Relaxed structures: P63mc CdSe(0001)A on R-3m Bi2GeTe4(0001)

4 cells of CdSe(0001)A on 4 of Bi2GeTe4(0001), with [2-1-10] along [1-210]; the film is strained by +0.1% and +0.1% in the plane and +0.0% along its normal. The learned potential PET-MAD placed the film on the substrate, for up to three pairs of terminations. DFT then relaxed up to 6 Å on each side of the interface, with the rest of the substrate held and the rest of the film rigid, and the same atoms of each slab alone.

The interface (16 Bi, 28 Cd, 8 Ge, 28 Se and 32 Te atoms), relaxed in r2SCAN+rVV10:
112
Lattice="8.6652 0 0 -4.3326 7.5043 0 0 0 64" pbc="T T F"
Te 2.169 1.252 6.723
Te 6.502 1.252 6.723
Te 0.003 5.005 6.723
Te 4.336 5.005 6.723
Bi 0.006 0.002 8.466
Bi 4.338 0.002 8.466
Bi -2.161 3.754 8.466
Bi 2.172 3.754 8.466
Te 0.002 2.503 10.573
Te 4.335 2.503 10.573
Te -2.164 6.255 10.573
Te 2.168 6.255 10.573
Ge 2.166 1.251 12.21
Ge 6.499 1.251 12.21
Ge 0 5.003 12.21
Ge 4.333 5.003 12.21
Te 0 0 13.858
Te 4.333 0 13.858
Te -2.166 3.752 13.858
Te 2.166 3.752 13.858
Bi 0 2.501 15.95
Bi 4.333 2.501 15.95
Bi -2.166 6.254 15.95
Bi 2.166 6.254 15.95
Te 2.166 1.251 17.696
Te 6.499 1.251 17.696
Te 0 5.003 17.696
Te 4.333 5.003 17.696
Te 0 0 20.817
Te 4.333 0 20.817
Te -2.166 3.752 20.817
Te 2.166 3.752 20.817
Bi 0 2.501 22.563
Bi 4.333 2.501 22.563
Bi -2.166 6.254 22.563
Bi 2.166 6.254 22.563
Te 2.166 1.251 24.656
Te 6.499 1.251 24.656
Te 0 5.003 24.656
Te 4.333 5.003 24.656
Ge 0 0 26.303
Ge 4.333 0 26.303
Ge -2.166 3.752 26.303
Ge 2.166 3.752 26.303
Te 0.011 2.496 27.956
Te 4.341 2.496 27.96
Te -2.157 6.248 27.953
Te 2.178 6.248 27.957
Bi 6.496 1.252 30.028
Bi 2.162 1.298 30.058
Bi 0.031 4.984 30.056
Bi 4.29 4.982 30.058
Te -2.157 3.746 31.764
Te -4.323 7.498 31.766
Te 0.009 7.5 31.764
Te 2.173 3.748 31.864
Cd 4.482 0.099 34.963
Cd 8.509 0.087 34.964
Cd 6.488 3.572 34.964
Se 0.214 2.628 35.077
Se 4.088 2.642 35.076
Se 2.16 6 35.075
Se -2.169 6.254 35.129
Cd 0.019 2.526 37.717
Cd 4.271 2.53 37.716
Cd 2.147 6.211 37.715
Cd -2.183 6.257 37.806
Se 4.337 0.015 38.615
Se 8.629 0.012 38.615
Se 6.481 3.732 38.615
Se 2.146 3.755 38.672
Cd 4.32 0 41.276
Cd 8.653 0 41.276
Cd 2.154 3.752 41.276
Cd 6.486 3.752 41.276
Se -0.013 2.502 42.148
Se 4.32 2.502 42.148
Se -2.179 6.254 42.148
Se 2.154 6.254 42.148
Cd -0.013 2.502 44.801
Cd 4.32 2.502 44.801
Cd -2.179 6.254 44.801
Cd 2.154 6.254 44.801
Se 4.32 0 45.672
Se 8.653 0 45.672
Se 2.154 3.752 45.672
Se 6.486 3.752 45.672
Cd 4.32 0 48.325
Cd 8.653 0 48.325
Cd 2.154 3.752 48.325
Cd 6.486 3.752 48.325
Se -0.013 2.502 49.197
Se 4.32 2.502 49.197
Se -2.179 6.254 49.197
Se 2.154 6.254 49.197
Cd -0.013 2.502 51.849
Cd 4.32 2.502 51.849
Cd -2.179 6.254 51.849
Cd 2.154 6.254 51.849
Se 2.153 3.762 52.649
Se 4.312 7.5 52.649
Se -0.005 7.5 52.656
Se 6.484 3.752 52.856
Cd 2.163 3.967 55.268
Cd 0.171 7.397 55.278
Cd 4.14 7.389 55.264
Cd 6.466 3.751 55.577
Se 0.071 2.452 56.206
Se -2.171 6.356 56.247
Se 4.218 2.444 56.256
Se 2.159 6.252 56.475
Cd 2.127 1.257 57.269

The strained slab of P63mc CdSe(0001)A alone (28 Cd and 28 Se atoms), relaxed in r2SCAN+rVV10:
56
Lattice="8.6652 0 0 -4.3326 7.5043 0 0 0 35.84" pbc="T T F"
Cd 4.478 0.108 6.832
Cd 8.498 0.096 6.834
Se 0.195 2.63 6.82
Se 4.081 2.644 6.822
Cd 6.475 3.571 6.834
Se 2.153 6.017 6.817
Se -2.178 6.259 6.857
Cd 0.022 2.535 9.458
Cd 4.26 2.537 9.459
Cd 2.144 6.208 9.455
Cd -2.187 6.261 9.539
Se 4.332 0.018 10.367
Se 8.626 0.017 10.367
Se 6.477 3.736 10.367
Se 2.142 3.76 10.429
Cd 4.314 0.001 13.027
Cd 8.647 0.001 13.027
Cd 2.148 3.753 13.027
Cd 6.481 3.753 13.027
Se -0.018 2.502 13.899
Se 4.314 2.502 13.899
Se -2.185 6.255 13.899
Se 2.148 6.255 13.899
Cd -0.018 2.502 16.552
Cd 4.314 2.502 16.552
Cd -2.185 6.255 16.552
Cd 2.148 6.255 16.552
Se 4.314 0.001 17.423
Se 8.647 0.001 17.423
Se 2.148 3.753 17.423
Se 6.481 3.753 17.423
Cd 4.314 0.001 20.076
Cd 8.647 0.001 20.076
Cd 2.148 3.753 20.076
Cd 6.481 3.753 20.076
Se -0.018 2.502 20.948
Se 4.314 2.502 20.948
Se -2.185 6.255 20.948
Se 2.148 6.255 20.948
Cd -0.018 2.502 23.6
Cd 4.314 2.502 23.6
Cd -2.185 6.255 23.6
Cd 2.148 6.255 23.6
Se 2.147 3.762 24.4
Se -0.01 7.501 24.407
Se 4.306 7.501 24.4
Se 6.478 3.753 24.607
Cd 2.157 3.968 27.019
Cd 0.166 7.398 27.029
Cd 4.134 7.39 27.015
Cd 6.46 3.752 27.328
Se 4.212 2.445 28.007
Se 0.066 2.453 27.957
Se -2.177 6.357 27.998
Se 2.154 6.253 28.226
Cd 2.122 1.258 29.02

The interface (16 Bi, 28 Cd, 8 Ge, 28 Se and 32 Te atoms), relaxed in r2SCAN+rVV10:
112
Lattice="8.6652 0 0 -4.3326 7.5043 0 0 0 64" pbc="T T F"
Te 2.169 1.252 6.956
Te 6.502 1.252 6.956
Te 0.003 5.005 6.956
Te 4.336 5.005 6.956
Bi 0.006 0.002 8.698
Bi 4.338 0.002 8.698
Bi -2.161 3.754 8.698
Bi 2.172 3.754 8.698
Te 0.002 2.503 10.806
Te 4.335 2.503 10.806
Te -2.164 6.255 10.806
Te 2.168 6.255 10.806
Ge 2.166 1.251 12.443
Ge 6.499 1.251 12.443
Ge 0 5.003 12.443
Ge 4.333 5.003 12.443
Te 0 0 14.09
Te 4.333 0 14.09
Te -2.166 3.752 14.09
Te 2.166 3.752 14.09
Bi 0 2.501 16.183
Bi 4.333 2.501 16.183
Bi -2.166 6.254 16.183
Bi 2.166 6.254 16.183
Te 2.166 1.251 17.929
Te 6.499 1.251 17.929
Te 0 5.003 17.929
Te 4.333 5.003 17.929
Te 0 0 21.05
Te 4.333 0 21.05
Te -2.166 3.752 21.05
Te 2.166 3.752 21.05
Bi 0 2.501 22.796
Bi 4.333 2.501 22.796
Bi -2.166 6.254 22.796
Bi 2.166 6.254 22.796
Te 2.166 1.251 24.889
Te 6.499 1.251 24.889
Te 0 5.003 24.889
Te 4.333 5.003 24.889
Ge 0 0 26.536
Ge 4.333 0 26.536
Ge -2.166 3.752 26.536
Ge 2.166 3.752 26.536
Te 0.108 2.422 28.113
Te 2.138 6.253 28.145
Te -2.247 6.271 28.19
Te 4.352 2.527 28.3
Bi 6.718 1.648 30.287
Bi -0.556 4.507 30.342
Bi 3.948 4.971 30.292
Bi 2.294 1.112 30.359
Te 4.62 0.016 31.965
Te 1.771 3.685 31.953
Te -0.024 0.087 32.079
Te 5.101 3.518 32.809
Se -1.712 5.3 32.841
Cd 5.066 0.595 34.754
Cd 0.745 0.486 34.92
Cd 3.287 4.268 34.955
Cd -1.07 4.366 35.262
Se 2.916 1.756 35.795
Se 7.272 1.806 35.784
Se 1.149 5.634 35.824
Se 5.323 5.608 36.035
Cd 3.022 1.755 38.462
Cd 7.352 1.753 38.457
Cd 0.872 5.53 38.477
Cd 5.179 5.528 38.621
Se 0.855 0.517 39.372
Se 5.187 0.517 39.372
Se -1.312 4.269 39.372
Se 3.021 4.269 39.372
Cd 0.855 0.517 42.025
Cd 5.187 0.517 42.025
Cd -1.312 4.269 42.025
Cd 3.021 4.269 42.025
Se 3.021 1.768 42.896
Se 7.353 1.768 42.896
Se 0.855 5.52 42.896
Se 5.187 5.52 42.896
Cd 3.021 1.768 45.549
Cd 7.353 1.768 45.549
Cd 0.855 5.52 45.549
Cd 5.187 5.52 45.549
Se 0.855 0.517 46.421
Se 5.187 0.517 46.421
Se -1.312 4.269 46.421
Se 3.021 4.269 46.421
Cd 0.855 0.517 49.073
Cd 5.187 0.517 49.073
Cd -1.312 4.269 49.073
Cd 3.021 4.269 49.073
Se 3.021 1.768 49.945
Se 7.353 1.768 49.945
Se 0.855 5.52 49.945
Se 5.187 5.52 49.945
Cd 3.017 1.769 52.594
Cd 7.345 1.77 52.594
Cd 0.85 5.525 52.594
Cd 5.182 5.521 52.6
Se 5.182 0.52 53.411
Se 0.849 0.517 53.481
Se -1.317 4.272 53.485
Se 3.016 4.27 53.482
Cd 5.184 0.523 56.07
Cd 0.853 1.028 56.074
Cd -0.879 4.019 56.08
Cd 2.58 4.019 56.078
Se 3.073 1.737 57.156
Se 7.295 1.736 57.152
Se 0.851 5.59 57.151

The strained slab of P63mc CdSe(0001)A alone (28 Cd and 28 Se atoms), relaxed in r2SCAN+rVV10:
56
Lattice="8.6652 0 0 -4.3326 7.5043 0 0 0 38.4" pbc="T T F"
Se -1.39 6.612 7.204
Cd 1.006 0.229 8.771
Cd 4.881 0.232 8.772
Cd -1.394 4.371 8.771
Se 7.279 1.607 9.39
Cd 2.931 4.122 9.89
Se 2.944 1.599 10.012
Se 0.746 5.379 10.027
Se 5.123 5.371 10.013
Cd 7.28 1.607 12.211
Cd 2.946 1.578 12.63
Cd 0.755 5.374 12.644
Cd 5.137 5.375 12.631
Se 0.777 0.358 13.405
Se 5.11 0.358 13.405
Se -1.389 4.11 13.405
Se 2.944 4.11 13.405
Cd 0.777 0.358 16.057
Cd 5.11 0.358 16.057
Cd -1.389 4.11 16.057
Cd 2.944 4.11 16.057
Se 2.944 1.609 16.929
Se 7.276 1.609 16.929
Se 0.778 5.361 16.929
Se 5.11 5.361 16.929
Cd 2.944 1.609 19.581
Cd 7.276 1.609 19.581
Cd 0.778 5.361 19.581
Cd 5.11 5.361 19.581
Se 0.777 0.358 20.453
Se 5.11 0.358 20.453
Se -1.389 4.11 20.453
Se 2.944 4.11 20.453
Cd 0.777 0.358 23.105
Cd 5.11 0.358 23.105
Cd -1.389 4.11 23.105
Cd 2.944 4.11 23.105
Se 2.944 1.609 23.977
Se 7.276 1.609 23.977
Se 0.778 5.361 23.977
Se 5.11 5.361 23.977
Cd 2.94 1.61 26.626
Cd 7.268 1.611 26.627
Cd 0.773 5.367 26.627
Cd 5.105 5.362 26.633
Se 5.105 0.361 27.444
Se 0.771 0.359 27.514
Se -1.394 4.113 27.518
Se 2.939 4.111 27.515
Cd 5.106 0.364 30.102
Cd 0.776 0.869 30.106
Cd -0.956 3.86 30.112
Cd 2.503 3.86 30.11
Se 2.996 1.578 31.188
Se 7.218 1.577 31.185
Se 0.774 5.431 31.183
